Relaxed structures from a DFT study of interstitial H near the interface of h-BN on monolayer MoS2

They can include metastable forms and reference structures, such as a clean host or a free molecule. Learned potentials proposed many of the starting structures, and made any amorphous part.

A periodic cell (B126HMo26N126S52, net moment 1 μB), relaxed in HSE06+D3(BJ):
331
Lattice="11.4384 0 0 0 19.8119 0 0 0 16.3476" pbc="T T T"
S 1.81 1.349 1.507
S 10.098 2.13 1.504
S 7.045 2.86 1.54
S 3.984 3.63 1.528
S 0.893 4.395 1.523
S 9.24 5.161 1.523
S 6.17 5.911 1.529
S 3.091 6.674 1.527
S 0.007 7.438 1.526
S 8.367 8.198 1.528
S 5.287 8.958 1.53
S 2.205 9.72 1.53
S 10.566 10.483 1.531
S 7.488 11.246 1.533
S 4.405 12.008 1.535
S 1.325 12.768 1.535
S 9.686 13.531 1.537
S 6.605 14.294 1.541
S 3.526 15.057 1.546
S 4.852 0.57 1.551
S 0.449 15.819 1.553
S 8.803 16.583 1.556
S 5.723 17.341 1.554
S 2.641 18.093 1.565
S 11.004 18.857 1.589
S 7.928 19.616 1.564
Mo 0.024 0.895 2.993
Mo 3.091 0.065 3.084
Mo 8.362 1.594 3.079
Mo 5.288 2.36 3.073
Mo 2.222 3.127 3.054
Mo 10.561 3.893 3.051
Mo 7.488 4.646 3.065
Mo 4.412 5.406 3.063
Mo 1.33 6.17 3.057
Mo 9.686 6.931 3.06
Mo 6.607 7.689 3.063
Mo 3.527 8.45 3.062
Mo 0.446 9.212 3.062
Mo 8.807 9.974 3.064
Mo 5.726 10.735 3.065
Mo 2.645 11.495 3.066
Mo 11.005 12.257 3.068
Mo 7.927 13.019 3.07
Mo 4.845 13.78 3.073
Mo 1.768 14.534 3.076
Mo 10.124 15.298 3.078
Mo 7.039 16.062 3.081
Mo 3.966 16.827 3.089
Mo 0.891 17.571 3.114
Mo 9.233 18.34 3.115
Mo 6.167 19.117 3.091
S 4.846 0.585 4.614
S 1.758 1.351 4.583
S 10.14 2.109 4.581
S 7.046 2.874 4.605
S 3.969 3.635 4.6
S 0.89 4.392 4.583
S 9.25 5.155 4.594
S 6.169 5.913 4.598
S 3.086 6.673 4.594
S 0.009 7.434 4.593
S 8.368 8.195 4.596
S 5.286 8.955 4.597
S 2.204 9.715 4.596
S 10.566 10.477 4.598
S 7.487 11.239 4.599
S 4.404 11.999 4.601
S 1.325 12.755 4.604
S 9.686 13.519 4.607
S 6.604 14.281 4.608
S 3.527 15.042 4.613
S 0.45 15.777 4.617
S 8.788 16.547 4.618
S 5.726 17.334 4.62
S 2.662 18.103 4.626
S 7.916 19.641 4.626
S 10.974 18.732 4.758
H 10.731 17.768 5.706
N 6.259 0.357 7.907
N 3.806 0.83 7.926
B 6.532 1.773 7.899
B 4.079 2.245 7.902
N 7.894 2.244 7.92
B 1.628 2.717 7.948
N 5.441 2.716 7.876
N 2.989 3.188 7.909
B 10.616 3.188 7.948
N 0.539 3.659 7.937
B 8.166 3.659 7.899
B 5.714 4.131 7.868
N 9.527 4.13 7.911
B 3.263 4.603 7.883
N 7.077 4.603 7.87
B 0.812 5.074 7.894
N 4.625 5.075 7.868
N 2.174 5.546 7.88
B 9.799 5.546 7.885
B 7.348 6.019 7.883
N 11.161 6.018 7.876
B 4.898 6.491 7.893
N 8.71 6.491 7.882
B 2.447 6.962 7.885
N 6.259 6.963 7.906
N 3.809 7.434 7.909
B 11.434 7.434 7.869
N 1.358 7.905 7.878
B 8.982 7.906 7.895
B 6.531 8.378 7.943
N 10.344 8.378 7.878
B 4.081 8.849 7.945
N 7.893 8.85 7.937
B 1.631 9.32 7.899
N 2.992 9.792 7.941
B 10.616 9.793 7.889
N 0.54 10.264 7.888
B 8.164 10.264 7.946
N 9.526 10.736 7.914
B 0.813 11.678 7.895
N 2.175 12.149 7.918
B 9.798 12.15 7.906
N 11.161 12.622 7.884
N 8.709 13.094 7.923
B 2.447 13.564 7.913
N 3.808 14.036 7.928
B 11.434 14.036 7.894
N 1.357 14.509 7.896
B 8.981 14.508 7.914
B 6.53 14.979 7.92
N 10.344 14.981 7.908
B 4.08 15.451 7.91
N 7.892 15.452 7.913
B 1.63 15.923 7.919
N 5.441 15.923 7.903
N 2.99 16.396 7.913
B 10.617 16.394 7.95
B 8.163 16.867 7.926
B 5.713 17.339 7.899
B 3.263 17.812 7.928
N 7.076 17.811 7.913
N 4.624 18.283 7.905
B 7.348 19.227 7.931
B 4.896 19.699 7.909
B 2.445 0.36 7.967
B 11.434 0.832 8.009
N 1.356 1.302 7.992
B 8.983 1.302 7.968
N 10.344 1.773 7.993
N 5.442 9.321 7.976
B 5.714 10.735 7.987
B 3.264 11.206 7.951
N 7.075 11.207 7.98
N 4.625 11.678 7.983
B 7.347 12.621 7.955
B 4.897 13.092 7.958
N 6.258 13.565 7.953
N 0.539 16.869 7.953
N 9.528 17.34 7.96
B 0.814 18.285 7.996
N 2.173 18.756 7.975
B 9.798 18.757 8.003
N 11.161 19.226 8.021
N 8.71 19.698 7.98
N 4.082 2.246 11.25
N 1.631 2.718 11.248
B 5.443 2.718 11.249
B 2.992 3.19 11.247
N 10.618 3.19 11.247
B 0.541 3.662 11.245
N 8.167 3.661 11.245
N 5.716 4.133 11.243
B 9.529 4.133 11.244
N 3.265 4.605 11.242
B 7.077 4.605 11.243
N 0.814 5.077 11.241
B 4.626 5.077 11.241
B 2.175 5.548 11.24
N 9.801 5.548 11.24
N 7.35 6.02 11.24
B 11.163 6.02 11.24
N 4.899 6.491 11.239
B 8.712 6.492 11.24
N 2.447 6.963 11.239
B 6.261 6.963 11.24
B 3.809 7.435 11.24
N 11.435 7.435 11.239
B 1.358 7.907 11.24
N 8.984 7.907 11.239
N 6.533 8.378 11.24
B 10.346 8.378 11.24
N 4.082 8.85 11.241
B 7.895 8.85 11.241
N 1.63 9.322 11.242
B 5.443 9.322 11.242
B 2.992 9.793 11.243
N 10.618 9.793 11.243
B 0.541 10.265 11.245
N 8.167 10.265 11.244
N 5.716 10.737 11.245
B 9.528 10.737 11.246
N 3.264 11.209 11.247
B 7.078 11.209 11.247
N 0.813 11.68 11.249
B 4.626 11.68 11.248
N 2.448 0.359 11.258
B 6.26 0.359 11.258
B 3.809 0.831 11.256
N 11.435 0.831 11.258
B 1.358 1.303 11.255
N 8.984 1.303 11.256
N 6.533 1.774 11.252
B 10.346 1.775 11.254
B 7.894 2.246 11.251
B 2.175 12.152 11.251
N 9.801 12.152 11.251
N 7.35 12.624 11.251
B 11.163 12.624 11.253
N 4.899 13.096 11.253
B 8.712 13.095 11.254
N 2.448 13.567 11.256
B 6.261 13.567 11.255
B 3.81 14.039 11.257
N 11.435 14.039 11.259
B 1.359 14.511 11.26
N 8.984 14.511 11.26
N 6.533 14.983 11.259
B 10.346 14.982 11.262
N 4.082 15.454 11.261
B 7.895 15.454 11.262
N 1.631 15.926 11.264
B 5.444 15.926 11.261
B 2.993 16.398 11.263
N 10.618 16.397 11.265
B 0.542 16.869 11.266
N 8.167 16.869 11.265
N 5.716 17.341 11.263
B 9.529 17.341 11.267
N 3.265 17.812 11.263
B 7.077 17.813 11.264
N 0.814 18.284 11.264
B 4.627 18.285 11.262
B 2.176 18.756 11.263
N 9.801 18.756 11.264
N 7.35 19.228 11.262
B 11.163 19.228 11.264
N 4.899 19.699 11.259
B 8.711 19.7 11.262
B 11.436 0.832 14.51
N 1.359 1.304 14.513
B 8.986 1.304 14.546
N 10.347 1.775 14.509
B 1.631 2.719 14.54
B 10.619 3.19 14.536
N 0.541 3.662 14.541
B 6.534 8.381 14.535
B 4.084 8.852 14.534
N 7.895 8.853 14.541
N 5.445 9.324 14.503
N 2.994 9.795 14.541
B 8.167 10.267 14.538
B 5.717 10.738 14.5
B 3.267 11.209 14.54
N 7.078 11.21 14.508
N 4.627 11.681 14.509
B 7.35 12.624 14.546
B 4.899 13.096 14.546
N 11.164 19.23 14.528
B 2.448 0.362 14.551
N 6.262 0.36 14.612
N 3.809 0.833 14.583
B 6.534 1.776 14.605
B 4.082 2.248 14.594
N 7.896 2.247 14.579
N 5.444 2.719 14.618
N 2.992 3.191 14.577
B 8.168 3.662 14.587
B 5.717 4.134 14.616
N 9.53 4.133 14.568
B 3.265 4.606 14.596
N 7.079 4.606 14.612
B 0.814 5.076 14.581
N 4.627 5.078 14.611
N 2.176 5.549 14.594
B 9.802 5.549 14.59
B 7.351 6.022 14.594
N 11.163 6.02 14.597
B 4.9 6.494 14.584
N 8.712 6.493 14.593
B 2.449 6.965 14.59
N 6.262 6.966 14.571
N 3.811 7.437 14.566
B 11.436 7.436 14.605
N 1.36 7.908 14.597
B 8.984 7.909 14.58
N 10.346 8.38 14.598
B 1.633 9.323 14.581
B 10.618 9.795 14.594
N 0.543 10.266 14.598
N 9.528 10.739 14.573
B 0.815 11.681 14.601
N 2.177 12.152 14.58
B 9.801 12.153 14.594
N 11.163 12.624 14.621
N 8.711 13.096 14.585
B 2.449 13.568 14.598
N 6.261 13.568 14.554
N 3.81 14.039 14.584
B 11.436 14.04 14.629
N 1.36 14.512 14.627
B 8.984 14.511 14.612
B 6.533 14.982 14.599
N 10.346 14.984 14.629
B 4.082 15.455 14.611
N 7.895 15.455 14.614
B 1.631 15.928 14.615
N 5.444 15.926 14.619
N 2.993 16.399 14.616
B 10.619 16.4 14.607
N 0.543 16.872 14.595
B 8.169 16.871 14.613
B 5.717 17.342 14.628
N 9.531 17.343 14.591
B 3.265 17.815 14.604
N 7.079 17.814 14.621
B 0.815 18.287 14.56
N 4.627 18.286 14.621
N 2.176 18.759 14.564
B 9.803 18.758 14.558
B 7.352 19.229 14.601
B 4.899 19.702 14.61
N 8.714 19.701 14.56

A periodic cell (B126Mo26N126S52), relaxed in r2SCAN+rVV10:
330
Lattice="11.4384 0 0 0 19.8119 0 0 0 16.3476" pbc="T T T"
S 8.038 0.101 1.521
S 4.961 0.862 1.521
S 1.884 1.625 1.521
S 10.241 2.388 1.52
S 7.16 3.148 1.52
S 4.082 3.909 1.52
S 1.002 4.673 1.52
S 9.361 5.433 1.52
S 6.281 6.193 1.52
S 3.199 6.958 1.52
S 0.121 7.721 1.521
S 8.482 8.481 1.521
S 5.401 9.245 1.521
S 2.319 10.008 1.522
S 10.681 10.769 1.522
S 7.603 11.532 1.522
S 4.521 12.294 1.523
S 1.441 13.054 1.522
S 9.801 13.815 1.523
S 6.721 14.579 1.523
S 3.642 15.339 1.523
S 0.562 16.099 1.523
S 8.918 16.863 1.523
S 5.84 17.625 1.523
S 2.763 18.386 1.522
S 11.12 19.149 1.522
Mo 3.203 0.354 3.077
Mo 0.123 1.117 3.077
Mo 8.48 1.879 3.076
Mo 5.401 2.64 3.076
Mo 2.323 3.402 3.076
Mo 10.681 4.164 3.076
Mo 7.6 4.925 3.076
Mo 4.521 5.687 3.076
Mo 1.441 6.45 3.076
Mo 9.8 7.211 3.076
Mo 6.721 7.973 3.076
Mo 3.64 8.736 3.077
Mo 0.56 9.499 3.077
Mo 8.922 10.26 3.077
Mo 5.842 11.023 3.078
Mo 2.76 11.785 3.078
Mo 11.12 12.546 3.078
Mo 8.042 13.308 3.079
Mo 4.962 14.07 3.079
Mo 1.881 14.83 3.079
Mo 10.24 15.593 3.079
Mo 7.16 16.356 3.078
Mo 4.081 17.117 3.078
Mo 1.002 17.878 3.078
Mo 9.359 18.642 3.078
Mo 6.28 19.405 3.077
S 8.038 0.102 4.633
S 4.961 0.863 4.633
S 1.884 1.626 4.632
S 10.241 2.388 4.632
S 7.16 3.148 4.632
S 4.082 3.909 4.632
S 1.002 4.673 4.631
S 9.361 5.433 4.631
S 6.281 6.193 4.632
S 3.199 6.957 4.632
S 0.121 7.72 4.632
S 8.482 8.48 4.632
S 5.401 9.243 4.633
S 2.319 10.007 4.633
S 10.681 10.768 4.634
S 7.603 11.531 4.634
S 4.521 12.294 4.634
S 1.441 13.053 4.635
S 9.801 13.815 4.635
S 6.721 14.579 4.634
S 3.642 15.339 4.634
S 0.561 16.099 4.634
S 8.919 16.863 4.634
S 5.84 17.627 4.634
S 2.763 18.387 4.633
S 11.12 19.151 4.633
N 6.225 0.27 7.948
B 6.497 1.685 7.94
B 4.045 2.157 7.941
N 5.408 2.629 7.921
N 2.956 3.1 7.948
B 5.68 4.045 7.94
N 7.042 4.516 7.948
N 11.127 5.931 7.944
N 0.506 10.176 7.949
B 0.778 11.591 7.943
B 9.764 12.063 7.944
N 11.127 12.535 7.925
B 11.399 13.951 7.945
N 5.408 15.837 7.948
B 2.411 0.27 8.004
N 3.772 0.742 7.96
B 11.399 0.741 8.041
N 1.321 1.213 8.019
B 8.949 1.213 8.001
N 10.31 1.684 8.02
N 7.859 2.156 7.957
B 1.594 2.628 7.979
B 10.582 3.099 7.981
N 0.505 3.571 7.969
B 8.131 3.572 7.951
N 9.493 4.043 7.956
B 3.229 4.516 7.952
B 0.778 4.987 7.952
N 4.591 4.989 7.959
N 2.14 5.459 7.957
B 9.765 5.459 7.952
B 7.314 5.932 7.98
B 4.864 6.404 8.002
N 8.675 6.404 7.971
B 2.413 6.875 7.982
N 6.225 6.875 8.02
N 3.775 7.346 8.021
B 11.4 7.346 7.953
N 1.323 7.818 7.97
B 8.947 7.819 7.984
B 6.497 8.29 8.042
N 10.309 8.29 7.959
B 4.047 8.761 8.041
N 7.858 8.762 8.023
B 1.596 9.232 7.979
N 2.957 9.704 8.019
B 10.582 9.705 7.954
B 8.13 10.176 8.005
B 5.68 10.647 8.043
N 9.492 10.648 7.962
B 3.229 11.119 8.004
N 7.041 11.119 8.022
N 4.59 11.59 8.023
N 2.14 12.062 7.961
B 7.313 12.534 7.982
B 4.863 13.005 7.985
N 8.675 13.006 7.952
B 2.412 13.478 7.956
N 6.224 13.477 7.973
N 3.773 13.949 7.961
N 1.323 14.422 7.952
B 8.948 14.422 7.957
B 6.497 14.893 7.956
N 10.31 14.895 7.963
B 4.045 15.365 7.957
N 7.859 15.365 7.962
B 1.594 15.838 7.984
N 2.956 16.309 7.975
B 10.583 16.309 8.007
N 0.506 16.781 8.024
B 8.132 16.78 7.985
B 5.68 17.252 7.956
N 9.494 17.252 8.024
B 3.228 17.724 7.986
N 7.043 17.724 7.973
B 0.777 18.196 8.044
N 4.59 18.196 7.961
N 2.139 18.668 8.024
B 9.766 18.667 8.042
B 7.315 19.139 7.98
B 4.863 19.61 7.954
N 8.677 19.61 8.019
N 5.408 9.233 8.066
N 11.127 19.139 8.066
N 8.948 1.214 11.25
N 6.497 1.685 11.25
B 10.31 1.685 11.25
N 4.046 2.157 11.25
B 7.859 2.157 11.25
N 1.595 2.629 11.249
B 5.407 2.629 11.249
B 2.956 3.101 11.249
N 10.582 3.101 11.249
B 0.505 3.572 11.249
N 8.131 3.572 11.249
N 5.68 4.044 11.249
B 9.493 4.044 11.249
N 3.229 4.516 11.249
B 7.042 4.516 11.249
N 0.778 4.987 11.249
B 4.59 4.987 11.249
B 2.139 5.459 11.249
N 9.765 5.459 11.249
N 7.314 5.931 11.249
B 11.127 5.931 11.249
N 4.863 6.402 11.249
B 8.676 6.402 11.249
N 2.412 6.874 11.249
B 6.225 6.874 11.249
B 3.773 7.346 11.25
N 11.399 7.346 11.25
B 1.322 7.818 11.25
N 8.948 7.817 11.25
N 2.412 0.27 11.251
B 6.224 0.27 11.251
B 3.773 0.742 11.25
N 11.399 0.742 11.251
B 1.322 1.214 11.25
N 6.497 8.289 11.25
B 10.31 8.289 11.25
N 4.046 8.761 11.251
B 7.859 8.761 11.251
N 1.594 9.233 11.251
B 5.407 9.233 11.251
B 2.956 9.704 11.251
N 10.582 9.704 11.251
B 0.505 10.176 11.252
N 8.131 10.176 11.252
N 5.68 10.648 11.252
B 9.493 10.648 11.252
N 3.229 11.12 11.252
B 7.042 11.12 11.252
N 0.778 11.591 11.253
B 4.591 11.591 11.253
B 2.139 12.063 11.253
N 9.765 12.063 11.253
N 7.314 12.535 11.253
B 11.127 12.535 11.253
N 4.863 13.007 11.253
B 8.676 13.007 11.253
N 2.412 13.478 11.254
B 6.225 13.478 11.253
B 3.774 13.95 11.254
N 11.399 13.95 11.254
B 1.323 14.421 11.254
N 8.948 14.422 11.254
N 6.497 14.893 11.254
B 10.31 14.893 11.254
N 4.046 15.365 11.254
B 7.859 15.365 11.253
N 1.595 15.837 11.254
B 5.408 15.837 11.253
B 2.957 16.308 11.253
N 10.582 16.308 11.253
B 0.505 16.78 11.253
N 8.131 16.78 11.253
N 5.68 17.252 11.253
B 9.493 17.252 11.253
N 3.229 17.723 11.252
B 7.042 17.724 11.252
N 0.778 18.195 11.252
B 4.59 18.195 11.252
B 2.14 18.667 11.252
N 9.765 18.667 11.252
N 7.314 19.139 11.251
B 11.127 19.139 11.252
N 4.863 19.61 11.251
B 8.676 19.61 11.251
N 5.407 9.233 14.436
N 11.126 19.139 14.437
B 2.41 0.27 14.498
N 3.772 0.742 14.541
B 11.398 0.741 14.46
N 1.321 1.213 14.481
B 8.948 1.213 14.499
N 10.309 1.685 14.479
N 7.859 2.156 14.542
B 1.593 2.628 14.52
B 10.581 3.099 14.517
N 0.504 3.571 14.529
B 8.131 3.572 14.547
N 9.492 4.043 14.541
B 3.229 4.516 14.546
B 0.777 4.987 14.546
N 4.59 4.989 14.539
N 2.139 5.459 14.541
B 9.764 5.459 14.546
B 7.313 5.932 14.519
B 4.863 6.404 14.496
N 8.675 6.404 14.527
B 2.413 6.875 14.517
N 6.224 6.875 14.479
N 3.774 7.346 14.478
B 11.399 7.346 14.547
N 1.323 7.818 14.53
B 8.947 7.819 14.516
B 6.496 8.29 14.458
N 10.309 8.29 14.542
B 4.046 8.761 14.46
N 7.857 8.762 14.478
B 1.595 9.233 14.523
N 2.957 9.704 14.483
B 10.581 9.705 14.549
B 8.129 10.176 14.499
B 5.679 10.647 14.461
N 9.491 10.648 14.543
B 3.229 11.119 14.501
N 7.04 11.119 14.483
N 4.59 11.59 14.482
N 2.14 12.062 14.545
B 7.313 12.534 14.524
B 4.862 13.005 14.522
N 6.224 13.477 14.533
N 3.773 13.949 14.546
N 10.31 14.895 14.544
N 7.859 15.365 14.545
B 1.594 15.838 14.523
N 2.955 16.309 14.531
B 10.582 16.309 14.5
N 0.505 16.781 14.482
B 8.132 16.781 14.52
B 5.68 17.252 14.55
N 9.493 17.252 14.481
B 3.227 17.725 14.519
N 7.042 17.724 14.532
B 0.777 18.196 14.46
N 4.59 18.196 14.543
N 2.138 18.668 14.479
B 9.765 18.667 14.461
B 7.315 19.139 14.523
B 4.862 19.611 14.548
N 8.676 19.61 14.483
N 6.225 0.27 14.553
B 6.497 1.685 14.56
B 4.045 2.157 14.559
N 5.407 2.629 14.577
N 2.955 3.101 14.55
B 5.679 4.045 14.558
N 7.041 4.517 14.55
N 11.126 5.931 14.554
N 0.505 10.176 14.554
B 0.778 11.591 14.563
B 9.764 12.063 14.562
N 11.126 12.535 14.581
N 8.674 13.006 14.555
B 2.411 13.478 14.551
B 11.399 13.951 14.562
N 1.322 14.422 14.555
B 8.948 14.422 14.55
B 6.497 14.893 14.551
B 4.045 15.365 14.55
N 5.407 15.837 14.559
